Relaxed point defects in In2Mo3O12 (Pbcn)

Each is one defect in a periodic cell, named by the atoms that it adds and removes. Nearby atoms may have rearranged, and its site needn't be the most stable one. Unless it was free, the lattice is the bulk crystal's, which may come from another functional.

One interstitial Cl atom (ClIn8Mo12O48, net moment 1 μB), relaxed in r2SCAN with the lattice free:
69
Lattice="-0.0289 9.6997 -0.0156 0.0174 -0.0156 9.764 13.3726 9.6441 9.7722" pbc="T T T"
O 1.245 10.522 1.723
O 2.304 3.562 2.012
Mo 0.035 9.451 2.432
O 0.844 8.358 3.548
Mo 1.97 3.821 3.727
Mo 4.761 8.678 3.719
O 4.963 10.419 3.921
O 2.057 5.549 4.093
O 0.411 3.137 4.159
O 3.188 2.997 4.693
O 3.521 8.08 4.815
In 1.605 7.285 5.236
In 5.113 12.1 5.221
O 7.11 11.465 5.69
O 7.494 5.985 6.082
O 1.14 8.981 6.446
O 5.428 4.031 6.612
O 4.383 10.933 6.861
O 2.339 6.229 6.962
Mo 6.669 5.058 7.33
O 9.028 10.972 7.751
O 7.826 13.737 8.129
O 5.906 6.138 8.491
O 0.841 1.144 8.598
Mo 1.915 5.843 8.627
Mo 4.715 10.64 8.569
O 1.786 4.09 8.808
O 4.669 8.903 8.859
O 0.367 6.598 8.985
O 6.315 11.256 8.953
In 8.245 12.075 9.402
In 11.747 16.987 9.388
O 3.532 11.461 9.584
O 3.151 6.465 9.716
O 9.831 7.961 9.892
O 10.196 12.807 9.856
In 1.614 2.416 10.116
In 5.082 7.239 10.123
O 7.035 8.05 10.544
O 12.919 12.692 10.477
O 11.301 15.259 10.601
O 8.617 10.443 10.707
Mo 8.621 8.697 10.941
Mo 11.414 13.459 10.929
O 12.561 18.213 10.935
O 7.453 13.198 11.021
O 5.549 5.598 11.414
O 4.341 8.328 11.808
Mo 6.712 14.275 12.197
Cl 13.058 15.326 12.212
O 8.98 8.376 12.637
O 10.969 13.003 12.564
O 7.97 15.288 12.908
O 12.261 10.369 13.098
O 5.909 13.339 13.45
O 6.291 7.843 13.843
In 8.294 7.214 14.298
In 11.798 12.063 14.314
O 9.896 11.247 14.767
O 10.238 16.336 14.776
O 11.387 13.785 15.485
O 13.03 16.156 15.472
O 8.45 8.893 15.604
Mo 8.637 10.632 15.829
Mo 11.425 15.521 15.794
O 12.596 11.047 16.005
Mo 13.37 9.914 17.1
O 11.052 15.797 17.496
O 12.126 8.867 17.787
